Relaxed structures: amorphous Zn73Ga27 oxide

A learned potential made each cell by melting and quenching, and DFT then relaxed it at 0 K.

A cell of the glass, with its volume free (Ga12O52Zn34), relaxed in r2SCAN+rVV10:
98
Lattice="10.5298 0 0 0 10.5298 0 0 0 10.5298" pbc="T T T"
O 3.063 3.527 0.081
Ga 2.557 5.267 0.161
O 6.499 10.299 0.311
O 0.064 0.905 0.429
Zn 9.164 5.131 0.477
Zn 9.902 8.114 0.654
O 3.041 0.39 0.818
Ga 9.225 2.22 0.784
O 1.299 8.408 1.182
O 5.47 2.221 1.529
O 5.883 5.413 1.528
O 9.745 6.429 1.745
Zn 1.237 10.378 1.669
Zn 3.53 2.27 1.755
O 8.419 8.654 1.817
O 8.632 3.794 1.852
Zn 4.509 10.24 1.862
Ga 7.512 10.213 1.906
O 2.425 5.691 1.994
O 4.731 8.328 2.041
Zn 6.656 3.704 2.088
Zn 2.967 7.716 2.063
O 8.56 1.145 2.212
O 1.554 2.349 2.185
Zn 4.486 5.212 2.869
Zn 1.933 4.012 3.047
Zn 0.857 6.589 3.02
Ga 8.674 7.344 3.138
O 6.16 10.289 3.148
O 3.727 0.788 3.474
Ga 9.328 4.191 3.503
Ga 5.62 8.389 3.649
O 0.581 10.379 3.613
O 3.706 3.681 3.724
Zn 5.601 1.571 3.833
Zn 1.86 1.326 3.885
Zn 9.389 0.843 3.963
O 6.492 3.279 4.013
O 0.498 4.837 3.973
O 2.342 7.809 3.986
O 5.026 6.477 4.185
O 10.18 7.741 4.155
O 8.476 5.639 4.257
O 7.29 7.893 4.254
O 9.404 2.756 4.691
Ga 1.033 8.903 4.83
Zn 6.706 5.967 4.971
Zn 3.931 10.439 5.214
Zn 3.704 7.318 5.294
O 8.234 0.178 5.359
O 5.095 8.918 5.391
Zn 7.514 3.048 5.514
O 1.789 2.288 5.57
Zn 3.672 3.087 5.602
Zn 0.417 3.585 5.657
Zn 9.853 6.553 5.776
Zn 7.272 9.052 5.881
O 2.163 10.044 5.921
O 4.943 1.494 5.977
O 0.789 7.851 6.499
O 6.612 5.477 6.817
O 0.171 5.025 6.883
O 8.456 7.628 6.916
Zn 1.439 1.018 7.038
Ga 8.451 0.855 7.067
O 3.447 6.925 7.142
O 3.369 4.193 7.187
O 7.924 2.615 7.267
Zn 1.95 5.731 7.391
Zn 2.731 8.762 7.368
O 10.136 0.287 7.543
Zn 4.801 5.507 7.533
Ga 5.383 0.596 7.564
Zn 10.05 8.612 7.699
O 7.06 10.258 7.744
Ga 7.563 6.483 8.084
O 4.185 9.878 8.121
O 2.13 1.719 8.711
Zn 10.33 4.588 8.717
Zn 3.697 3.082 8.768
Zn 7.157 3.661 8.756
O 5.248 1.872 8.923
O 1.591 9.285 8.936
O 8.501 5.252 9.146
O 5.519 4.695 9.205
O 1.325 5.885 9.404
O 6.553 7.343 9.395
Zn 0.007 10.422 9.406
Zn 3.073 0.114 9.467
O 9.269 8.828 9.503
Zn 7.27 9.151 9.459
Zn 2.021 7.754 9.93
O 7.779 2.353 10.142
O 10.349 3.561 10.359
Ga 5.498 6.146 10.402
O 3.705 6.718 10.359
Ga 6.162 1.559 10.486
Zn 1.406 2.376 10.501

A cell of the glass, with its volume free (Ga14O56Zn35), relaxed in r2SCAN+rVV10:
105
Lattice="10.8124 0 0 0 10.8124 0 0 0 10.8124" pbc="T T T"
O 10.078 1.593 0.147
O 0.261 5.695 0.084
Zn 6.527 3.693 0.261
O 4.952 2.537 0.417
Zn 3.231 3.631 0.54
O 4.169 10.116 0.473
Zn 6.319 6.934 0.637
Ga 0.802 0.906 0.747
O 7.702 0.693 0.874
O 2.341 1.919 0.872
O 7.099 8.746 1.125
Zn 3.553 6.929 1.248
Zn 8.901 2.612 1.498
O 8.083 6.145 1.548
Zn 2.417 9.595 1.587
O 2.928 5.134 1.678
Zn 0.912 6.251 1.77
Zn 5.294 9.614 2.063
Zn 5.589 1.866 2.201
O 7.047 3.229 2.182
O 5.149 7.519 2.275
O 2.13 7.767 2.293
O 1.06 0.1 2.395
Zn 8.384 7.895 2.487
Ga 8.067 0.214 2.623
O 10.06 3.828 2.552
Zn 2.6 1.437 2.946
Ga 9.078 5.32 2.917
O 3.633 10.453 2.974
O 10.301 6.726 3.105
O 6.325 0.255 3.243
Zn 3.923 4.594 3.224
O 9.004 9.553 3.22
O 9.321 1.416 3.294
O 4.188 2.653 3.391
Zn 10.604 10.668 3.716
Zn 6.832 3.848 4.004
Ga 5.636 7.148 3.99
O 1.374 2.462 4.13
Zn 2.599 7.334 4.145
Ga 10.308 2.865 4.173
O 7.341 7.707 4.319
O 5.445 5.314 4.381
O 8.318 4.937 4.538
O 2.809 5.425 4.658
Zn 3.638 9.938 4.759
Zn 10.693 6.542 5.021
O 4.342 8.064 5
Zn 6.585 0.546 5.164
Ga 1.882 3.901 5.186
Zn 8.606 8.999 5.241
Zn 4.49 2.286 5.274
O 0.156 4.58 5.252
O 6.524 2.545 5.436
O 10.281 10.188 5.549
O 1.354 7.774 5.57
O 4.736 0.422 5.817
Zn 7.815 6.296 5.786
O 9.824 2.333 5.917
Zn 4.371 5.132 6.133
O 2.298 10.461 6.145
O 9.373 7.421 6.243
O 3.246 3.334 6.37
O 7.804 10.506 6.42
Ga 0.864 9.384 6.462
Ga 9.442 0.742 6.743
Zn 4.891 7.886 6.919
Zn 10.114 4.071 6.983
Ga 6.921 3.029 7.218
Ga 3.676 0.11 7.329
Zn 1.914 6.828 7.26
O 6.684 7.116 7.3
O 8.199 4.419 7.441
O 3.723 6.419 7.488
O 5.616 4.465 7.591
O 0.544 5.598 7.794
O 0.039 0.26 7.978
O 4.253 9.339 7.962
Zn 6.772 0.342 8.135
O 5.676 1.878 8.076
Zn 10.048 6.97 8.058
O 0.692 8.431 8.101
O 8.356 1.657 8.159
Zn 4.109 3.083 8.27
Zn 1.273 1.695 8.358
Ga 7.049 5.558 8.453
Zn 7.769 8.325 8.475
O 3.08 1.27 8.664
O 0.107 3.143 8.678
O 8.51 6.607 9.199
Zn 4.269 5.766 9.28
Ga 0.109 9.73 9.315
O 6.602 9.674 9.31
Ga 9.372 2.477 9.492
O 3.04 4.24 9.484
Zn 1.122 4.755 9.471
O 9.169 9.334 9.644
Zn 4.675 9.081 9.779
O 6.16 5.391 10.128
O 4.432 7.304 10.431
O 8.435 3.703 10.502
Zn 3.817 1.045 10.581
O 1.283 10.174 10.616
Ga 7.797 9.957 10.735
Zn 9.166 5.576 10.763

A cell of the glass, with its volume free (Ga12O52Zn34), relaxed in r2SCAN+rVV10:
98
Lattice="10.4799 0 0 0 10.4799 0 0 0 10.4799" pbc="T T T"
Zn 3.616 3.158 0.001
O 7.396 4.273 0.063
O 2.727 9.698 0.216
Zn 6.034 5.576 0.262
O 0.213 1.68 0.476
Zn 6.655 2.581 0.492
Ga 7.629 10.278 0.554
Ga 8.37 7.386 0.841
Zn 1.819 0.846 0.909
O 2.023 3.944 1.04
Zn 9.007 4.676 1.006
O 5.851 9.882 0.985
O 2.079 7.044 1.164
O 4.861 2.492 1.307
O 8.768 9.091 1.355
O 7.771 1.394 1.488
O 9.835 6.458 1.493
Ga 2.782 5.478 1.758
O 6.945 6.744 1.89
Zn 5.071 7.26 1.916
Zn 4.769 0.683 1.955
O 4.582 5.287 2
Zn 2.439 8.859 2.109
Zn 9.633 1.705 2.174
O 2.899 0.472 2.46
Zn 0.755 3.834 2.639
O 9.238 3.832 2.709
Zn 5.064 3.628 2.919
Zn 0.47 6.923 3.149
O 4.081 8.28 3.156
Zn 9.39 9.205 3.232
O 0.894 8.888 3.279
O 0.774 2.091 3.376
Zn 7.173 1.21 3.49
O 1.796 5.336 3.459
O 8.964 0.567 3.713
Zn 7.457 7.041 3.713
O 5.328 0.657 3.934
Ga 2.424 1.469 3.945
O 6.601 3.051 3.953
O 3.607 2.907 4.12
Ga 8.156 3.989 4.24
O 9.336 7.345 4.165
O 7.069 8.901 4.157
Ga 5.294 9.315 4.169
Ga 2.851 4.461 4.814
O 7.318 5.541 5.03
O 4.268 5.628 5.033
Zn 10.216 1.321 5.095
Zn 3.382 7.354 5.075
Zn 0.974 9.296 5.277
O 9.268 3.089 5.414
O 1.734 0.701 5.476
Zn 5.212 1.81 5.726
O 4.648 8.657 5.736
Zn 7.964 9.785 5.695
O 1.647 7.578 5.785
Zn 8.957 6.789 5.957
O 9.846 10.092 6.147
O 1.885 3.816 6.205
Ga 5.782 5.23 6.16
O 7.072 1.042 6.372
Zn 0.056 3.917 6.716
O 4.913 3.591 6.767
O 4.073 0.805 7.022
Zn 8.217 2.522 7.014
O 8.156 8.228 6.984
O 9.932 5.697 7.152
Ga 4.372 9.516 7.288
Zn 2.198 1.22 7.395
Zn 1.141 6.684 7.402
O 7.349 4.28 7.532
O 5.455 6.451 7.541
Zn 3.086 3.977 7.743
Zn 9.643 9.142 7.936
O 9.886 2.606 8.068
Zn 6.804 0.482 8.233
Zn 6.814 7.694 8.241
O 3.3 8.374 8.327
O 0.995 0.029 8.422
Ga 5.893 3.584 8.429
O 2.44 5.702 8.457
O 5.772 9.358 8.514
Zn 8.666 5.236 8.703
Ga 4.05 6.502 8.792
O 2.448 2.569 8.972
O 0.423 7.886 8.982
Zn 9.974 1.064 9.209
O 6.119 1.967 9.201
Ga 1.818 9.077 9.201
O 8.403 10.37 9.299
O 4.687 4.551 9.472
O 7.852 6.85 9.646
Zn 0.818 3.326 9.744
O 10.193 4.834 9.901
Zn 4.647 9.131 10.156
Zn 0.646 6.482 10.391
O 4.842 7.166 10.363

A cell of the glass, with its volume free (Ga12O51Zn33), relaxed in r2SCAN+rVV10:
96
Lattice="10.6589 0 0 0 10.6589 0 0 0 10.6589" pbc="T T T"
Zn 6.134 7.855 0.178
Ga 6.554 4.977 0.279
O 3.955 0.892 0.409
O 0.303 3.595 0.382
O 10.124 7.627 0.445
Zn 9.146 9.397 0.536
O 9.101 0.64 0.589
Zn 4.247 2.758 0.624
O 8.331 4.67 0.668
O 2.659 8.412 1.027
O 1.061 0.63 1.394
O 6.582 6.415 1.52
Zn 8.681 6.661 1.484
O 1.611 5.765 1.577
Zn 0.981 7.61 1.709
O 5.52 9.001 1.706
O 4.391 3.928 2.207
Zn 0.244 4.478 2.223
Zn 9.822 1.083 2.288
Ga 3.877 8.508 2.38
O 8.485 8.663 2.384
Zn 8.284 3.838 2.527
Zn 3.004 5.146 2.817
Ga 1.702 10.58 2.932
O 9.262 5.55 2.966
Ga 6.789 9.032 3.021
O 7.079 2.434 3.094
O 9.921 2.846 3.07
O 0.69 8.968 3.133
Zn 5.836 6.275 3.319
O 3.892 6.936 3.428
O 3.355 9.948 3.381
Ga 5.444 3.235 3.568
Ga 9.642 9.106 3.809
O 1.596 4.221 3.906
O 9.209 0.247 3.97
O 1.476 1.283 4.176
O 6.421 10.432 4.239
O 6.592 7.751 4.349
Ga 7.634 1.207 4.415
O 6.067 4.754 4.418
Zn 4.45 0.246 4.638
Ga 0.35 2.931 4.553
O 4.572 2.122 4.712
Zn 8.988 6.032 4.761
O 9.592 7.913 5.21
Zn 3.791 7.558 5.343
O 10.182 4.596 5.601
Zn 1.446 5.107 5.629
Zn 6.239 9.044 5.767
Ga 1.588 0.932 5.975
O 2.085 6.867 6.04
O 4.321 9.383 6
O 7.691 1.804 6.104
Zn 0.672 8.11 6.186
O 0.281 2.195 6.291
Zn 4.016 2.939 6.338
Zn 6.146 5.208 6.29
O 1.33 9.888 6.512
O 8.02 5.867 6.583
O 4.735 6.533 6.824
O 2.555 4.139 6.983
O 3.069 1.32 7.054
Zn 9.32 1.628 7.149
Zn 8.711 7.678 7.077
Ga 9.299 4.625 7.241
O 5.512 3.682 7.353
O 7.093 8.664 7.414
Zn 3.233 10.003 7.458
Zn 2.988 5.949 7.637
Zn 6.787 2.318 7.864
O 10.353 8.128 7.939
O 9.243 0.05 8.193
Zn 5.72 7.468 8.2
Zn 2.078 2.734 8.338
O 8.602 3.213 8.257
Zn 0.375 10.036 8.339
O 10.334 5.233 8.643
O 6.316 0.613 8.66
Ga 7.647 10.009 8.667
Zn 4.8 4.348 9.014
O 1.012 1.326 9.099
O 2.221 9.592 9.094
O 2.23 6.572 9.332
Zn 0.1 6.951 9.372
O 4.763 8.671 9.516
O 5.835 6.055 9.56
O 3.126 3.681 9.77
Zn 9.422 4.02 9.907
Ga 3.019 8.142 9.913
Zn 5.15 10.65 9.998
O 7.604 8.896 10.128
O 5.878 3.389 10.399
Zn 2.222 0.458 10.458
Zn 1.793 4.852 10.492
Zn 10.53 1.722 10.575
